Computed properties of CaAgCl4 (I4/mcm)

This crystal was modelled from CaAgF4 (I4/mcm; itself a constructed crystal) by replacing F by Cl.

How was it computed?
We optimised the atoms and lattice with plane-wave r2SCAN in VASP, keeping the symmetry. For comparison we relaxed it with PBEsol (GPAW) and the machine-learned potential SevenNet-l3i5.

Computing times, on virtual CPUs of a shared AMD EPYC server
Method | k-points | One run
r2SCAN (VASP) | 7×7×7 | not given
r2SCAN (GPAW) | 7×7×7 | 12 min on 8 CPUs
PBEsol (GPAW) | 7×7×7 | 3.3 min on 8 CPUs
OFR2 (VASP) | 7×7×7 | not given
SevenNet-l3i5 | n/a | under 1 s on 1 CPU
One run is the wall time to compute the 12-atom cell from scratch, at fixed geometry with those k-points, plus any analysis of its bands, orbitals and charges, which differs between methods.

The density of states is a broadened average over interpolated bands, and can be 20% or more from the value at the Fermi level itself.

What does the calculation predict?
Method | Formation energy (eV/atom) | Volume per atom (Å³) | Bulk modulus (GPa) | Density of states within 0.4 eV of E_F (states/eV per atom)
r2SCAN | −1.582 | 24.34 | n/a | 0.37
PBEsol | −1.411 | 23.51 | n/a | 0.35
SevenNet-l3i5 | −1.358 | 25.06 | 35 | n/a

It has no band gap in r2SCAN, and the states at the Fermi level are mainly Cl p and Ag d.

What is known of its stability?
At 0 K, SevenNet-l3i5 finds no imaginary vibration at the zone centre.

Where are the atoms?
The crystal is tetragonal (I4/mcm). Its primitive cell in POSCAR format:
CaAgCl4
1.0
-3.3917 3.3917 6.3489
3.3917 -3.3917 6.3489
3.3917 3.3917 -6.3489
Cl Ca Ag
8 2 2
Direct
0.8182 0.3182 0.8667
0.1818 0.6818 0.1333
0.3182 0.4516 0.5
0.6818 0.5484 0.5
0.4516 0.9516 0.1333
0.5484 0.0484 0.8667
0.9516 0.8182 0.5
0.0484 0.1818 0.5
0.25 0.25 0
0.75 0.75 0
0.5 0 0.5
0 0.5 0.5